Relaxed structures: In0.625Al0.1875Ga0.1875As/AlAs0.5625Sb0.4375 on InP(001)

Each layer is strained to the substrate's lattice, and an alloy is one quasirandom cell.

A superlattice of the two layers (Al29As39Ga4In15Sb9), relaxed in r2SCAN:
96
Lattice="8.3226 0 0 0 8.3226 0 0 0 35.4962" pbc="T T T"
Al 4.179 0.085 0.694
Ga 4.157 4.109 0.714
In -0.001 4.167 0.704
In 8.291 8.314 0.654
As 2.176 0.033 2.1
As 2.184 4.132 2.154
As 6.133 4.244 2.191
As 6.131 8.243 2.185
In 6.192 2.084 3.69
Al 6.166 6.243 3.654
In 2.158 6.256 3.666
In 2.154 2.069 3.752
As 8.22 6.247 5.017
As 8.309 2.079 5.197
As 4.266 6.255 5.254
As 4.204 2.079 5.399
Ga 4.201 4.208 6.691
In 8.286 4.218 6.684
Al 4.196 8.287 6.698
In 8.279 8.269 6.693
As 2.189 4.18 8.097
As 2.188 8.309 8.096
As 6.133 4.263 8.214
As 6.124 8.22 8.214
In 2.174 2.083 9.687
In 6.173 2.078 9.684
In 2.156 6.244 9.691
Ga 6.162 6.244 9.687
As 8.219 6.246 11.03
As 0 2.075 11.145
As 4.262 6.253 11.281
As 4.191 2.077 11.401
Ga 4.213 4.204 12.702
In 8.269 4.199 12.653
Al 4.2 8.289 12.725
In 8.282 8.282 12.675
As 2.167 4.194 14.051
As 2.171 8.292 14.103
As 6.153 4.263 14.23
As 6.149 8.212 14.235
In 2.133 2.11 15.621
In 6.199 2.077 15.696
In 2.109 6.213 15.694
Al 6.209 6.238 15.723
As 0.028 2.102 17.19
As 4.245 6.218 17.237
As 8.235 6.218 17.167
As 4.138 2.097 17.31
Al 0.068 0.007 18.492
Al 8.306 4.149 18.582
Al 4.082 8.301 18.577
Al 4.177 4.174 18.657
Sb 6.266 0.011 20.049
As 6.27 4.138 20.042
As 2.054 4.163 19.964
As 2.047 8.319 19.966
Al 1.995 6.235 21.329
Al 2.064 2.088 21.365
Al 6.355 6.133 21.492
Al 6.25 2.175 21.553
As 0.063 2.096 22.845
As 4.091 2.1 22.835
As 0.074 6.223 22.871
Sb 4.117 6.229 22.902
Al 0.102 0.01 24.225
Al 0.118 4.149 24.247
Al 4.047 0.134 24.34
Al 4.03 4.032 24.364
As 2.034 0.04 25.778
Sb 6.275 0.047 25.776
As 2.032 4.119 25.785
Sb 6.275 4.115 25.78
Al 2.063 6.228 27.107
Al 1.972 2.094 27.225
Al 6.242 6.245 27.318
Al 6.382 2.079 27.442
As 0.085 2.102 28.831
Sb 4.111 2.095 28.796
Sb 0.063 6.227 28.832
Sb 4.085 6.218 28.808
Al 0.13 0.12 30.288
Al 4.014 0.005 30.368
Al 0.04 4.047 30.365
Al 4.132 4.144 30.446
As 2.05 0.047 31.845
Sb 6.253 0.029 31.759
As 2.063 4.114 31.827
As 6.265 4.105 31.756
Al 1.994 6.231 33.135
Al 6.342 6.124 33.173
Al 2.104 2.093 33.294
Al 6.213 2.171 33.306
As 8.313 2.103 34.597
As 0.015 6.215 34.568
As 4.169 2.106 34.743
Sb 4.158 6.233 34.665
